Relaxed structures from a DFT study of interstitial Li at the 30° Shockley partial in Ge (Fd-3m)

They can include metastable forms and reference structures, such as a clean host or a free molecule. Learned potentials proposed many of the starting structures, and made any amorphous part.

The defect in the perfect supercell (Ge576Li, charge +1), relaxed in r2SCAN:
577
Lattice="20.8635 -19.6703 0 20.8635 19.6703 0 0 0 16.0607" pbc="T T T"
Ge 20.863 -17.211 0
Ge 23.182 -16.393 0
Ge 16.228 -13.93 0
Ge 23.178 -13.936 0
Ge 18.546 -13.112 0
Ge 25.496 -13.12 0
Ge 11.591 -10.654 0
Ge 18.544 -10.655 0
Ge 25.489 -10.662 0
Ge 27.811 -9.857 0
Ge 13.909 -9.835 0
Ge 20.861 -9.835 0
Ge 13.908 -7.377 0
Ge 20.859 -7.378 0
Ge 27.748 -7.402 0
Ge 9.274 -6.556 0
Ge 16.226 -6.557 0
Ge 23.176 -6.556 0
Ge 30.055 -6.586 0
Li 32.453 -5.739 0
Ge 9.273 -4.098 0
Ge 16.226 -4.099 0
Ge 23.176 -4.098 0
Ge 30.114 -4.084 0
Ge 37.101 -4.096 0
Ge 4.639 -3.278 0
Ge 11.591 -3.279 0
Ge 18.544 -3.279 0
Ge 25.493 -3.275 0
Ge 32.454 -3.194 0
Ge 4.637 -0.82 0
Ge 11.591 -0.822 0
Ge 18.545 -0.821 0
Ge 25.495 -0.817 0
Ge 39.412 -0.818 0
Ge 32.454 -0.746 0
Ge 0.003 0.001 0
Ge 6.955 -0.001 0
Ge 13.909 -0.002 0
Ge 20.862 0 0
Ge 27.812 0.005 0
Ge 34.791 0.012 0
Ge 6.954 2.457 0
Ge 13.91 2.456 0
Ge 20.864 2.458 0
Ge 27.816 2.463 0
Ge 34.776 2.47 0
Ge 9.273 3.274 0
Ge 16.228 3.274 0
Ge 23.181 3.279 0
Ge 30.133 3.282 0
Ge 37.095 3.283 0
Ge 9.271 5.732 0
Ge 16.231 5.732 0
Ge 23.183 5.737 0
Ge 30.136 5.74 0
Ge 11.591 6.546 0
Ge 18.548 6.554 0
Ge 25.5 6.558 0
Ge 32.454 6.558 0
Ge 11.591 9.004 0
Ge 18.551 9.012 0
Ge 25.501 9.016 0
Ge 13.909 9.818 -0.001
Ge 20.867 9.834 0
Ge 27.819 9.836 0
Ge 13.931 12.277 0
Ge 20.869 12.292 0
Ge 27.819 12.295 0
Ge 16.243 13.118 0
Ge 23.186 13.115 0
Ge 23.185 15.573 0
Ge 18.555 16.395 0
Ge 19.706 -16.391 2.008
Ge 19.703 -13.933 2.008
Ge 26.656 -13.936 2.008
Ge 15.068 -13.112 2.008
Ge 22.021 -13.115 2.008
Ge 15.067 -10.654 2.008
Ge 22.018 -10.657 2.008
Ge 28.972 -10.662 2.012
Ge 10.432 -9.834 2.008
Ge 17.385 -9.835 2.008
Ge 24.337 -9.838 2.009
Ge 10.432 -7.376 2.008
Ge 17.384 -7.377 2.008
Ge 24.328 -7.379 2.01
Ge 31.284 -7.394 2.026
Ge 12.75 -6.557 2.008
Ge 19.702 -6.557 2.008
Ge 26.642 -6.552 2.023
Ge 5.797 -4.098 2.007
Ge 12.75 -4.099 2.008
Ge 19.702 -4.099 2.008
Ge 26.65 -4.095 2.008
Ge 33.625 -4.084 2.026
Ge 8.115 -3.279 2.008
Ge 15.068 -3.28 2.008
Ge 22.019 -3.278 2.008
Ge 28.968 -3.273 2.02
Ge 35.947 -3.273 2.007
Ge 1.161 -0.819 2.008
Ge 8.114 -0.821 2.008
Ge 15.068 -0.822 2.008
Ge 22.02 -0.82 2.008
Ge 28.97 -0.814 2.007
Ge 35.935 -0.814 2.013
Ge 3.479 0 2.007
Ge 10.432 -0.002 2.008
Ge 17.386 -0.002 2.008
Ge 24.337 0.002 2.008
Ge 31.285 0.013 2.024
Ge 38.255 0.003 2.008
Ge 3.477 2.458 2.008
Ge 10.432 2.456 2.008
Ge 17.387 2.456 2.008
Ge 24.34 2.46 2.008
Ge 31.293 2.471 2.01
Ge 38.251 2.461 2.008
Ge 5.795 3.276 2.008
Ge 12.75 3.274 2.008
Ge 19.705 3.277 2.008
Ge 26.657 3.281 2.008
Ge 33.614 3.282 2.01
Ge 12.751 5.732 2.008
Ge 19.707 5.735 2.008
Ge 26.659 5.739 2.008
Ge 33.613 5.74 2.008
Ge 15.07 6.55 2.007
Ge 8.112 6.55 2.008
Ge 22.024 6.556 2.008
Ge 28.977 6.559 2.008
Ge 15.076 9.008 2.008
Ge 22.026 9.014 2.007
Ge 28.978 9.017 2.007
Ge 10.431 9.817 2.007
Ge 17.392 9.831 2.007
Ge 24.343 9.836 2.007
Ge 17.395 12.288 2.007
Ge 24.344 12.294 2.007
Ge 19.711 13.114 2.007
Ge 26.661 13.114 2.007
Ge 19.709 15.572 2.008
Ge 22.027 16.393 2.008
Ge 33.653 -6.586 2.076
Ge 20.864 -17.211 4.016
Ge 23.182 -16.392 4.015
Ge 16.227 -13.932 4.015
Ge 23.18 -13.934 4.016
Ge 18.545 -13.113 4.016
Ge 25.498 -13.116 4.016
Ge 11.591 -10.653 4.015
Ge 18.543 -10.655 4.015
Ge 25.495 -10.658 4.016
Ge 13.909 -9.835 4.015
Ge 20.861 -9.836 4.016
Ge 27.813 -9.839 4.018
Ge 13.908 -7.377 4.015
Ge 20.858 -7.378 4.016
Ge 27.812 -7.382 4.019
Ge 9.274 -6.556 4.015
Ge 16.226 -6.557 4.015
Ge 23.174 -6.556 4.019
Ge 30.127 -6.552 4.027
Ge 9.273 -4.098 4.015
Ge 16.226 -4.099 4.015
Ge 23.177 -4.098 4.016
Ge 30.131 -4.096 4.022
Ge 37.097 -4.095 4.02
Ge 4.639 -3.278 4.015
Ge 11.591 -3.279 4.015
Ge 18.544 -3.279 4.015
Ge 25.494 -3.275 4.018
Ge 32.446 -3.273 4.027
Ge 4.637 -0.82 4.015
Ge 11.591 -0.821 4.015
Ge 18.545 -0.821 4.015
Ge 25.496 -0.817 4.016
Ge 32.457 -0.814 4.02
Ge 39.412 -0.818 4.016
Ge 0.003 0.001 4.015
Ge 6.955 -0.001 4.015
Ge 13.909 -0.002 4.015
Ge 20.862 0 4.016
Ge 27.813 0.003 4.018
Ge 34.775 0.005 4.019
Ge 6.954 2.457 4.016
Ge 13.91 2.456 4.015
Ge 20.864 2.458 4.015
Ge 27.817 2.462 4.015
Ge 34.773 2.463 4.017
Ge 9.273 3.275 4.015
Ge 16.228 3.275 4.015
Ge 23.181 3.279 4.015
Ge 30.133 3.284 4.019
Ge 37.092 3.28 4.016
Ge 9.272 5.732 4.017
Ge 16.23 5.733 4.015
Ge 23.183 5.737 4.015
Ge 30.135 5.742 4.016
Ge 11.59 6.55 4.015
Ge 18.548 6.554 4.015
Ge 25.5 6.558 4.015
Ge 32.454 6.559 4.016
Ge 11.589 9.008 4.02
Ge 18.551 9.012 4.016
Ge 25.502 9.016 4.015
Ge 13.912 9.812 4.018
Ge 20.867 9.834 4.015
Ge 27.819 9.837 4.015
Ge 20.868 12.292 4.015
Ge 27.819 12.295 4.015
Ge 16.25 13.118 4.018
Ge 23.185 13.114 4.015
Ge 23.184 15.572 4.015
Ge 18.552 16.395 4.016
Ge 13.946 12.267 4.072
Ge 19.705 -16.391 6.023
Ge 19.703 -13.933 6.023
Ge 26.657 -13.935 6.023
Ge 15.068 -13.112 6.023
Ge 22.021 -13.114 6.023
Ge 15.067 -10.654 6.023
Ge 22.02 -10.656 6.023
Ge 28.974 -10.659 6.024
Ge 10.432 -9.834 6.023
Ge 17.385 -9.835 6.023
Ge 24.337 -9.836 6.024
Ge 10.432 -7.376 6.023
Ge 17.384 -7.377 6.023
Ge 24.336 -7.378 6.023
Ge 31.293 -7.383 6.027
Ge 12.749 -6.557 6.023
Ge 19.701 -6.557 6.024
Ge 26.653 -6.556 6.025
Ge 33.606 -6.552 6.037
Ge 5.797 -4.098 6.023
Ge 12.75 -4.099 6.023
Ge 19.702 -4.099 6.023
Ge 26.654 -4.098 6.024
Ge 33.618 -4.094 6.027
Ge 8.115 -3.278 6.023
Ge 15.067 -3.279 6.023
Ge 22.019 -3.278 6.023
Ge 28.97 -3.274 6.028
Ge 35.935 -3.274 6.025
Ge 1.161 -0.819 6.023
Ge 8.114 -0.82 6.023
Ge 15.068 -0.821 6.023
Ge 22.021 -0.82 6.023
Ge 28.975 -0.816 6.024
Ge 35.934 -0.817 6.025
Ge 3.479 0 6.023
Ge 10.432 -0.002 6.023
Ge 17.386 -0.002 6.022
Ge 24.338 0.002 6.024
Ge 31.292 0.004 6.025
Ge 38.252 0.002 6.023
Ge 3.477 2.458 6.023
Ge 10.432 2.456 6.023
Ge 17.387 2.456 6.022
Ge 24.34 2.46 6.023
Ge 31.295 2.463 6.023
Ge 38.251 2.46 6.023
Ge 5.795 3.277 6.023
Ge 12.75 3.275 6.022
Ge 19.705 3.277 6.023
Ge 26.657 3.281 6.023
Ge 33.613 3.281 6.024
Ge 12.751 5.733 6.024
Ge 19.707 5.735 6.023
Ge 26.659 5.739 6.023
Ge 33.613 5.74 6.023
Ge 15.07 6.549 6.024
Ge 8.112 6.553 6.023
Ge 22.024 6.556 6.022
Ge 28.976 6.56 6.024
Ge 15.076 9.006 6.029
Ge 22.026 9.014 6.023
Ge 28.977 9.018 6.023
Ge 10.429 9.83 6.025
Ge 17.391 9.832 6.023
Ge 24.343 9.836 6.022
Ge 17.398 12.29 6.029
Ge 24.344 12.294 6.022
Ge 19.713 13.114 6.024
Ge 26.661 13.115 6.022
Ge 19.709 15.572 6.024
Ge 22.026 16.393 6.023
Ge 20.864 -17.211 8.03
Ge 23.182 -16.392 8.03
Ge 16.227 -13.932 8.03
Ge 23.18 -13.934 8.03
Ge 18.545 -13.113 8.03
Ge 25.498 -13.115 8.03
Ge 11.591 -10.653 8.03
Ge 18.544 -10.655 8.03
Ge 25.497 -10.657 8.03
Ge 13.908 -9.835 8.03
Ge 20.861 -9.836 8.03
Ge 27.814 -9.837 8.03
Ge 13.908 -7.376 8.03
Ge 20.86 -7.378 8.03
Ge 27.814 -7.379 8.03
Ge 9.273 -6.556 8.03
Ge 16.225 -6.557 8.03
Ge 23.178 -6.557 8.03
Ge 30.13 -6.556 8.03
Ge 9.273 -4.098 8.03
Ge 16.226 -4.099 8.03
Ge 23.178 -4.099 8.03
Ge 30.135 -4.098 8.03
Ge 37.096 -4.097 8.03
Ge 4.638 -3.278 8.03
Ge 11.591 -3.279 8.03
Ge 18.544 -3.279 8.03
Ge 25.495 -3.277 8.03
Ge 32.451 -3.274 8.03
Ge 4.638 -0.82 8.03
Ge 11.591 -0.821 8.03
Ge 18.545 -0.821 8.03
Ge 25.498 -0.818 8.03
Ge 32.455 -0.815 8.03
Ge 39.412 -0.818 8.03
Ge 0.003 0.001 8.03
Ge 6.955 -0.001 8.03
Ge 13.909 -0.002 8.03
Ge 20.862 0 8.03
Ge 27.814 0.004 8.03
Ge 34.773 0.004 8.03
Ge 6.955 2.457 8.03
Ge 13.91 2.457 8.03
Ge 20.864 2.458 8.03
Ge 27.817 2.462 8.03
Ge 34.773 2.462 8.03
Ge 9.273 3.276 8.03
Ge 16.228 3.274 8.03
Ge 23.181 3.279 8.03
Ge 30.134 3.281 8.03
Ge 37.091 3.28 8.03
Ge 9.272 5.734 8.03
Ge 16.232 5.731 8.03
Ge 23.183 5.737 8.03
Ge 30.136 5.74 8.03
Ge 11.59 6.552 8.03
Ge 18.548 6.554 8.03
Ge 25.5 6.558 8.03
Ge 32.454 6.559 8.03
Ge 11.591 9.01 8.03
Ge 18.55 9.012 8.03
Ge 25.502 9.016 8.03
Ge 13.909 9.83 8.03
Ge 20.867 9.834 8.03
Ge 27.818 9.837 8.03
Ge 13.916 12.289 8.03
Ge 20.871 12.292 8.03
Ge 27.819 12.295 8.03
Ge 16.232 13.115 8.03
Ge 23.187 13.115 8.03
Ge 23.184 15.573 8.03
Ge 18.55 16.394 8.03
Ge 19.705 -16.391 10.038
Ge 19.703 -13.933 10.038
Ge 26.657 -13.935 10.037
Ge 15.068 -13.112 10.038
Ge 22.021 -13.114 10.038
Ge 15.067 -10.654 10.038
Ge 22.02 -10.656 10.038
Ge 28.974 -10.659 10.036
Ge 10.432 -9.834 10.038
Ge 17.385 -9.835 10.038
Ge 24.337 -9.836 10.037
Ge 10.432 -7.376 10.038
Ge 17.384 -7.377 10.037
Ge 24.336 -7.378 10.037
Ge 31.292 -7.383 10.034
Ge 12.749 -6.557 10.038
Ge 19.701 -6.557 10.037
Ge 26.653 -6.556 10.035
Ge 33.606 -6.552 10.023
Ge 5.797 -4.098 10.038
Ge 12.75 -4.099 10.038
Ge 19.702 -4.099 10.038
Ge 26.654 -4.098 10.037
Ge 33.618 -4.094 10.034
Ge 8.115 -3.278 10.038
Ge 15.067 -3.279 10.038
Ge 22.02 -3.278 10.037
Ge 28.971 -3.274 10.033
Ge 35.935 -3.274 10.035
Ge 1.161 -0.819 10.038
Ge 8.114 -0.82 10.038
Ge 15.068 -0.821 10.038
Ge 22.021 -0.82 10.038
Ge 28.975 -0.816 10.037
Ge 35.935 -0.817 10.036
Ge 3.479 0 10.038
Ge 10.432 -0.002 10.038
Ge 17.386 -0.002 10.038
Ge 24.338 0.002 10.037
Ge 31.292 0.004 10.036
Ge 38.253 0.002 10.037
Ge 3.477 2.458 10.038
Ge 10.432 2.456 10.038
Ge 17.388 2.456 10.038
Ge 24.34 2.46 10.038
Ge 31.295 2.463 10.037
Ge 38.251 2.46 10.037
Ge 5.795 3.277 10.038
Ge 12.75 3.275 10.038
Ge 19.705 3.277 10.038
Ge 26.657 3.281 10.037
Ge 33.613 3.281 10.037
Ge 12.751 5.733 10.037
Ge 19.707 5.735 10.038
Ge 26.659 5.739 10.038
Ge 33.613 5.74 10.038
Ge 15.07 6.549 10.036
Ge 8.112 6.553 10.037
Ge 22.024 6.556 10.038
Ge 28.976 6.56 10.037
Ge 15.076 9.006 10.031
Ge 22.026 9.014 10.038
Ge 28.977 9.018 10.037
Ge 10.429 9.83 10.035
Ge 17.391 9.832 10.037
Ge 24.343 9.836 10.038
Ge 17.398 12.29 10.032
Ge 24.344 12.294 10.038
Ge 19.713 13.114 10.036
Ge 26.661 13.115 10.038
Ge 19.709 15.572 10.037
Ge 22.026 16.393 10.038
Ge 20.864 -17.211 12.045
Ge 23.182 -16.392 12.045
Ge 16.227 -13.932 12.045
Ge 23.18 -13.934 12.045
Ge 18.545 -13.113 12.045
Ge 25.498 -13.116 12.045
Ge 11.591 -10.653 12.045
Ge 18.543 -10.655 12.045
Ge 25.495 -10.658 12.044
Ge 13.909 -9.835 12.045
Ge 20.861 -9.836 12.045
Ge 27.814 -9.839 12.042
Ge 13.908 -7.377 12.045
Ge 20.858 -7.378 12.045
Ge 27.812 -7.382 12.041
Ge 9.274 -6.556 12.046
Ge 16.226 -6.557 12.045
Ge 23.174 -6.556 12.042
Ge 30.127 -6.552 12.034
Ge 9.273 -4.098 12.046
Ge 16.226 -4.099 12.045
Ge 23.178 -4.098 12.045
Ge 30.131 -4.096 12.039
Ge 37.096 -4.095 12.04
Ge 4.639 -3.278 12.045
Ge 11.591 -3.279 12.046
Ge 18.544 -3.279 12.046
Ge 25.495 -3.275 12.043
Ge 32.446 -3.273 12.034
Ge 4.638 -0.82 12.045
Ge 11.591 -0.821 12.046
Ge 18.545 -0.821 12.046
Ge 25.496 -0.817 12.045
Ge 32.458 -0.814 12.041
Ge 39.412 -0.818 12.044
Ge 0.003 0.001 12.045
Ge 6.955 -0.001 12.045
Ge 13.909 -0.002 12.046
Ge 20.862 0 12.045
Ge 27.813 0.004 12.043
Ge 34.775 0.005 12.042
Ge 6.954 2.457 12.045
Ge 13.91 2.456 12.045
Ge 20.864 2.458 12.045
Ge 27.817 2.462 12.045
Ge 34.773 2.463 12.044
Ge 9.273 3.275 12.045
Ge 16.228 3.275 12.046
Ge 23.181 3.279 12.045
Ge 30.133 3.284 12.042
Ge 37.092 3.28 12.045
Ge 9.272 5.733 12.044
Ge 16.23 5.733 12.045
Ge 23.183 5.737 12.045
Ge 30.135 5.742 12.044
Ge 11.59 6.55 12.045
Ge 18.548 6.554 12.045
Ge 25.5 6.558 12.045
Ge 32.454 6.559 12.045
Ge 11.589 9.008 12.04
Ge 18.551 9.012 12.044
Ge 25.501 9.016 12.045
Ge 13.912 9.812 12.042
Ge 20.867 9.834 12.045
Ge 27.819 9.837 12.045
Ge 13.946 12.267 11.988
Ge 20.868 12.293 12.045
Ge 27.82 12.295 12.045
Ge 16.25 13.118 12.042
Ge 23.185 13.114 12.046
Ge 23.185 15.572 12.045
Ge 18.552 16.394 12.045
Ge 28.972 -10.662 14.049
Ge 31.285 -7.393 14.035
Ge 26.642 -6.552 14.037
Ge 33.654 -6.586 13.984
Ge 33.625 -4.084 14.035
Ge 28.968 -3.273 14.04
Ge 35.935 -0.814 14.048
Ge 31.285 0.013 14.037
Ge 19.706 -16.391 14.053
Ge 19.703 -13.933 14.053
Ge 26.656 -13.936 14.052
Ge 15.068 -13.112 14.053
Ge 22.021 -13.115 14.053
Ge 15.067 -10.654 14.053
Ge 22.018 -10.656 14.053
Ge 10.432 -9.834 14.053
Ge 17.385 -9.835 14.053
Ge 24.337 -9.838 14.051
Ge 10.432 -7.376 14.053
Ge 17.384 -7.377 14.053
Ge 24.328 -7.379 14.05
Ge 12.75 -6.557 14.053
Ge 19.702 -6.557 14.053
Ge 5.797 -4.098 14.053
Ge 12.75 -4.099 14.053
Ge 19.702 -4.099 14.053
Ge 26.651 -4.095 14.053
Ge 8.115 -3.279 14.053
Ge 15.068 -3.28 14.053
Ge 22.019 -3.278 14.053
Ge 35.947 -3.273 14.054
Ge 1.161 -0.819 14.053
Ge 8.114 -0.821 14.053
Ge 15.068 -0.822 14.053
Ge 22.02 -0.82 14.053
Ge 28.97 -0.814 14.053
Ge 3.479 0 14.053
Ge 10.432 -0.002 14.053
Ge 17.386 -0.002 14.053
Ge 24.337 0.002 14.053
Ge 38.255 0.003 14.052
Ge 3.477 2.458 14.053
Ge 10.432 2.456 14.053
Ge 17.387 2.456 14.053
Ge 24.34 2.46 14.053
Ge 31.293 2.471 14.05
Ge 38.251 2.461 14.052
Ge 5.795 3.276 14.053
Ge 12.75 3.274 14.053
Ge 19.705 3.277 14.053
Ge 26.657 3.281 14.053
Ge 33.614 3.282 14.052
Ge 12.752 5.732 14.052
Ge 19.707 5.735 14.053
Ge 26.659 5.739 14.053
Ge 33.613 5.74 14.053
Ge 15.07 6.55 14.053
Ge 8.112 6.55 14.053
Ge 22.024 6.556 14.053
Ge 28.976 6.559 14.053
Ge 15.076 9.008 14.052
Ge 22.026 9.015 14.053
Ge 28.978 9.017 14.053
Ge 10.431 9.818 14.054
Ge 17.392 9.831 14.053
Ge 24.343 9.836 14.053
Ge 17.395 12.288 14.053
Ge 24.344 12.294 14.053
Ge 19.712 13.114 14.053
Ge 26.661 13.114 14.053
Ge 19.709 15.572 14.052
Ge 22.027 16.393 14.053
